Relaxed structures from a DFT study of Si on Hf's site next to interstitial H in HfZrO4 (Pc); polar orthorhombic phase, Hf and Zr in alternate (001) planes

They can include metastable forms, forms that only their symmetry keeps from distorting, and reference structures, such as a clean host or a free molecule. Many lattices were held, and may come from another functional. Learned potentials proposed many of the starting structures, and made any amorphous part.

A supercell with the defect (1 H, 15 Hf, 64 O, 1 Si and 16 Zr atoms, charge +1), relaxed in r2SCAN:
97
Lattice="10.5309 0 -0.0159 -0.0154 5.0511 10.1562 5.2654 -10.1022 -0.008" pbc="T T T"
Hf 5.447 -8.919 0.004
Hf 13.33 -6.252 -0.013
Hf 5.431 -3.901 0.024
Hf 2.815 -1.19 0.04
O 11.941 -5.244 1.193
O 9.284 -4.819 1.22
O 6.688 -0.191 1.217
O 9.307 0.19 1.235
O 6.663 -5.238 1.271
O 4.048 -4.85 1.35
O 1.421 -0.159 1.268
O 4.067 0.202 1.275
O 11.233 -2.841 1.721
O 11.24 -7.919 1.789
O 8.539 -7.208 1.78
O 13.856 -7.234 1.781
O 5.942 -2.848 1.782
O 3.32 -2.159 1.833
O 8.578 -2.146 1.791
O 5.903 -7.93 1.856
Zr 10.303 -6.209 2.437
Zr 7.756 1.173 2.443
Zr 7.699 -3.838 2.529
Zr 5.091 -1.167 2.541
Zr 10.382 -1.196 2.514
Zr 2.453 1.195 2.544
Zr 5.043 -6.239 2.625
Zr 12.961 -3.918 2.573
O 11.479 -5.052 3.613
O 6.378 -5.159 3.833
O 8.981 -4.872 3.819
O 1.201 -0.169 3.82
O 6.482 0.027 3.82
O 3.824 0.188 3.848
O 9.097 0.276 3.812
O 14.122 -5.065 3.95
O 7.151 -7.873 4.341
O 9.876 -7.249 4.321
H 11.844 -6.759 4.334
O 7.125 -2.756 4.322
O 12.4 -2.817 4.316
O 4.517 -2.22 4.32
O 9.79 -2.178 4.322
O 12.592 -7.369 4.48
O 15.062 -7.155 4.565
Hf 10.692 -3.873 5.042
Hf 8.083 -6.232 5.085
Hf 5.457 -3.824 5.114
Hf 2.781 -1.192 5.062
Hf 8.088 -1.131 5.06
Hf 10.706 1.175 5.083
Hf 5.347 1.155 5.152
Si 13.711 -6.212 5.33
O 12.267 -5.28 6.064
O 14.703 -5.008 6.289
O 9.434 -4.936 6.343
O 6.7 -0.185 6.335
O 11.957 -0.212 6.321
O 9.337 0.176 6.332
O 6.789 -5.22 6.359
O 4.057 0.143 6.366
O 3.368 -2.234 6.836
O 8.614 -2.198 6.831
O 3.358 2.814 6.846
O 8.6 2.907 6.812
O 11.249 -2.952 6.886
O 5.976 -2.901 6.904
O 0.711 2.133 6.912
O 5.962 2.137 6.897
Zr 13.044 -3.926 7.531
Zr 7.794 -3.868 7.645
Zr 5.122 -1.212 7.648
Zr 10.385 -1.222 7.6
Zr 2.476 1.154 7.635
Zr 7.759 1.201 7.611
Zr 5.117 3.802 7.645
Zr 15.736 -6.272 7.653
O 11.773 -5.251 8.803
O 6.509 -5.231 8.918
O 9.132 -4.887 8.907
O 14.414 -4.868 8.853
O 6.488 -0.181 8.893
O 11.754 -0.207 8.861
O 3.85 0.172 8.932
O 9.121 0.168 8.863
O 12.441 -2.88 9.412
O 7.157 -2.847 9.431
O 4.538 -2.193 9.436
O 9.785 -2.203 9.423
O 1.885 2.211 9.4
O 7.15 2.19 9.42
O 4.518 2.837 9.432
O 9.773 2.831 9.393
Hf 10.708 -3.881 10.117
Hf 8.032 -1.148 10.137
Hf 10.706 1.158 10.119
Hf 8.069 3.869 10.117

A supercell with the defect (1 H, 15 Hf, 64 O, 1 Si and 16 Zr atoms, charge +1), relaxed in HSE06:
97
Lattice="10.5309 0 -0.0159 -0.0154 5.0511 10.1562 5.2654 -10.1022 -0.008" pbc="T T T"
Hf 5.445 -8.914 0.016
Hf 13.325 -6.26 -0.005
Hf 5.429 -3.9 0.037
Hf 2.806 -1.196 0.054
O 11.949 -5.235 1.196
O 9.295 -4.834 1.224
O 6.699 -0.179 1.218
O 9.314 0.181 1.243
O 6.678 -5.22 1.271
O 1.429 -0.148 1.276
O 4.076 0.191 1.281
O 4.055 -4.861 1.357
O 11.242 -2.827 1.709
O 5.915 -7.913 1.846
O 11.252 -7.905 1.774
O 8.553 -7.224 1.766
O 13.866 -7.25 1.772
O 5.953 -2.831 1.771
O 3.328 -2.172 1.826
O 8.591 -2.161 1.776
Zr 10.302 -6.214 2.445
Zr 7.752 1.172 2.446
Zr 7.697 -3.835 2.538
Zr 5.086 -1.167 2.547
Zr 10.379 -1.199 2.523
Zr 5.039 -6.239 2.635
Zr 12.955 -3.92 2.577
Zr 2.45 1.201 2.553
O 11.463 -5.035 3.606
O 6.358 -5.136 3.825
O 8.964 -4.891 3.816
O 1.184 -0.155 3.821
O 6.462 0.047 3.813
O 9.08 0.262 3.813
O 14.113 -5.07 3.943
O 3.806 0.177 3.852
O 7.15 -7.862 4.329
O 9.878 -7.261 4.309
O 12.395 -2.807 4.298
O 7.123 -2.742 4.309
O 4.515 -2.222 4.312
O 9.785 -2.19 4.309
H 11.847 -6.744 4.352
O 12.599 -7.344 4.479
O 15.065 -7.159 4.546
Hf 8.091 -6.239 5.1
Hf 10.7 -3.87 5.051
Hf 5.466 -3.81 5.122
Hf 2.78 -1.201 5.072
Hf 8.093 -1.137 5.073
Hf 10.706 1.182 5.091
Hf 5.338 1.152 5.165
Si 13.719 -6.204 5.324
O 12.299 -5.256 6.058
O 9.458 -4.955 6.347
O 14.728 -5.019 6.285
O 6.711 -0.17 6.336
O 11.968 -0.203 6.327
O 9.35 0.166 6.336
O 6.81 -5.206 6.363
O 4.064 0.131 6.377
O 3.384 -2.254 6.824
O 8.629 -2.214 6.82
O 3.368 2.792 6.838
O 8.612 2.902 6.799
O 5.994 -2.881 6.897
O 11.266 -2.934 6.872
O 0.724 2.149 6.899
O 5.97 2.15 6.888
Zr 13.043 -3.929 7.537
Zr 10.383 -1.226 7.608
Zr 2.468 1.15 7.645
Zr 7.755 1.211 7.614
Zr 15.733 -6.275 7.659
Zr 7.788 -3.862 7.658
Zr 5.119 -1.214 7.66
Zr 5.102 3.788 7.667
O 11.754 -5.24 8.799
O 6.491 -5.219 8.92
O 9.113 -4.901 8.911
O 14.398 -4.883 8.853
O 6.473 -0.171 8.894
O 11.737 -0.196 8.862
O 3.834 0.158 8.936
O 9.103 0.158 8.861
O 12.43 -2.872 9.398
O 7.146 -2.836 9.42
O 4.528 -2.205 9.424
O 9.774 -2.217 9.401
O 1.872 2.221 9.386
O 7.137 2.204 9.4
O 4.501 2.823 9.428
O 9.761 2.819 9.376
Hf 10.705 -3.877 10.121
Hf 8.03 -1.149 10.142
Hf 10.702 1.163 10.128
Hf 8.067 3.862 10.123

A supercell with the defect (1 H, 15 Hf, 64 O, 1 Si and 16 Zr atoms, charge +1), relaxed in PBEsol:
97
Lattice="10.5309 0 -0.0159 -0.0154 5.0511 10.1562 5.2654 -10.1022 -0.008" pbc="T T T"
Hf 5.445 -8.918 0.005
Hf 13.332 -6.252 -0.014
Hf 5.43 -3.9 0.023
Hf 2.816 -1.19 0.04
O 11.937 -5.244 1.202
O 9.278 -4.819 1.225
O 6.686 -0.192 1.228
O 9.305 0.188 1.245
O 6.658 -5.24 1.279
O 1.418 -0.163 1.277
O 4.065 0.201 1.281
O 4.045 -4.851 1.354
O 11.233 -2.848 1.729
O 11.242 -7.916 1.788
O 8.537 -7.214 1.775
O 13.86 -7.236 1.781
O 5.943 -2.847 1.783
O 3.323 -2.165 1.833
O 8.58 -2.149 1.793
O 5.904 -7.929 1.854
Zr 10.291 -6.211 2.432
Zr 7.754 1.17 2.445
Zr 7.694 -3.841 2.527
Zr 5.089 -1.164 2.543
Zr 10.378 -1.198 2.515
Zr 2.449 1.19 2.544
Zr 5.044 -6.237 2.622
Zr 12.959 -3.921 2.57
O 11.491 -5.085 3.628
O 6.387 -5.166 3.838
O 8.989 -4.866 3.819
O 1.202 -0.175 3.823
O 6.482 0.03 3.825
O 3.823 0.188 3.848
O 9.096 0.273 3.816
O 14.13 -5.06 3.95
H 11.896 -6.674 4.241
O 7.15 -7.881 4.338
O 9.855 -7.247 4.307
O 7.126 -2.762 4.318
O 12.402 -2.828 4.312
O 4.519 -2.216 4.318
O 9.793 -2.176 4.323
O 12.576 -7.368 4.472
O 15.069 -7.156 4.558
Hf 10.694 -3.878 5.043
Hf 8.079 -6.231 5.08
Hf 5.456 -3.826 5.113
Hf 2.783 -1.193 5.06
Hf 8.088 -1.134 5.061
Hf 5.352 1.176 5.149
Hf 10.708 1.171 5.083
Si 13.712 -6.221 5.334
O 12.256 -5.278 6.084
O 14.699 -5.007 6.303
O 9.425 -4.931 6.349
O 6.7 -0.182 6.343
O 11.958 -0.211 6.329
O 9.337 0.172 6.34
O 6.782 -5.222 6.368
O 4.058 0.15 6.367
O 3.371 -2.234 6.834
O 8.614 -2.201 6.834
O 3.36 2.814 6.842
O 8.603 2.894 6.817
O 5.978 -2.896 6.9
O 11.25 -2.949 6.885
O 0.713 2.135 6.914
O 5.965 2.141 6.902
Zr 13.04 -3.923 7.535
Zr 10.379 -6.294 7.635
Zr 7.787 -3.87 7.643
Zr 5.118 -1.206 7.64
Zr 10.382 -1.221 7.6
Zr 2.474 1.155 7.631
Zr 7.754 1.193 7.614
Zr 15.733 -6.273 7.659
O 11.769 -5.251 8.812
O 6.506 -5.232 8.924
O 9.129 -4.885 8.91
O 14.409 -4.869 8.86
O 6.485 -0.184 8.896
O 11.754 -0.209 8.864
O 3.848 0.173 8.932
O 9.121 0.168 8.867
O 7.156 -2.852 9.427
O 12.441 -2.882 9.407
O 4.538 -2.191 9.428
O 9.785 -2.199 9.421
O 1.885 2.208 9.398
O 7.152 2.183 9.422
O 4.518 2.84 9.426
O 9.775 2.835 9.397
Hf 10.708 -3.881 10.118
Hf 8.03 -1.15 10.134
Hf 10.708 1.155 10.119
Hf 8.067 3.868 10.119

A supercell with the defect (1 H, 15 Hf, 64 O, 1 Si and 16 Zr atoms, charge +1), relaxed in RPBE:
97
Lattice="10.5309 0 -0.0159 -0.0154 5.0511 10.1562 5.2654 -10.1022 -0.008" pbc="T T T"
Hf 5.448 -8.922 -0.006
Hf 5.431 -3.899 0.014
Hf 2.823 -1.19 0.029
O 11.927 -5.256 1.194
O 9.268 -4.805 1.218
O 6.673 -0.205 1.222
O 9.295 0.199 1.234
O 6.644 -5.256 1.272
O 4.035 -4.839 1.347
O 1.408 -0.174 1.266
O 4.053 0.214 1.271
O 11.222 -2.859 1.746
O 11.228 -7.93 1.813
O 8.522 -7.198 1.8
O 13.845 -7.221 1.798
O 5.93 -2.859 1.803
O 8.566 -2.133 1.817
O 5.89 -7.942 1.875
O 3.312 -2.152 1.85
Zr 10.295 -6.207 2.425
Zr 7.754 1.173 2.437
Zr 7.696 -3.843 2.517
Zr 5.09 -1.16 2.535
Zr 10.377 -1.195 2.506
Zr 2.45 1.188 2.535
Zr 5.042 -6.238 2.615
Zr 12.96 -3.921 2.563
O 11.506 -5.099 3.625
O 6.399 -5.185 3.828
O 9 -4.849 3.81
O 1.211 -0.188 3.812
O 6.496 0.013 3.819
O 3.835 0.204 3.836
O 9.104 0.292 3.807
O 14.137 -5.048 3.953
H 11.907 -6.71 4.236
O 9.863 -7.231 4.324
O 7.138 -2.784 4.336
O 12.418 -2.844 4.332
O 4.534 -2.2 4.333
O 9.808 -2.158 4.34
O 7.16 -7.898 4.355
O 12.582 -7.389 4.476
O 15.073 -7.141 4.581
Hf 10.693 -3.881 5.033
Hf 8.083 -1.134 5.049
Hf 8.075 -6.229 5.067
Hf 5.448 -3.837 5.1
Hf 2.782 -1.188 5.051
Hf 5.357 1.176 5.136
Hf 10.704 1.169 5.076
Si 13.705 -6.22 5.34
O 12.231 -5.302 6.084
O 14.674 -4.993 6.302
O 9.405 -4.916 6.337
O 6.687 -0.196 6.335
O 11.942 -0.225 6.319
O 9.319 0.183 6.332
O 6.761 -5.237 6.357
O 4.047 0.161 6.356
O 8.589 2.905 6.832
O 11.232 -2.969 6.909
O 5.957 -2.916 6.916
O 3.35 -2.216 6.858
O 8.597 -2.188 6.855
O 0.695 2.116 6.938
O 5.954 2.129 6.916
O 3.344 2.834 6.864
Zr 13.041 -3.926 7.529
Zr 10.389 -6.282 7.611
Zr 15.734 -6.27 7.645
Zr 7.787 -3.877 7.629
Zr 5.118 -1.207 7.63
Zr 10.381 -1.222 7.591
Zr 2.477 1.153 7.622
Zr 7.755 1.185 7.608
O 11.785 -5.268 8.802
O 14.424 -4.854 8.849
O 6.522 -5.25 8.91
O 9.146 -4.868 8.894
O 6.496 -0.197 8.884
O 11.768 -0.227 8.853
O 3.861 0.188 8.92
O 9.134 0.18 8.857
O 7.177 -2.871 9.443
O 12.463 -2.903 9.428
O 4.558 -2.171 9.448
O 9.806 -2.177 9.447
O 1.91 2.184 9.42
O 7.176 2.162 9.442
O 4.545 2.863 9.437
O 9.796 2.855 9.415
Hf 10.709 -3.882 10.111
Hf 8.03 -1.151 10.13
Hf 13.319 -1.197 10.133
Hf 10.71 1.153 10.109
Hf 8.068 3.87 10.112
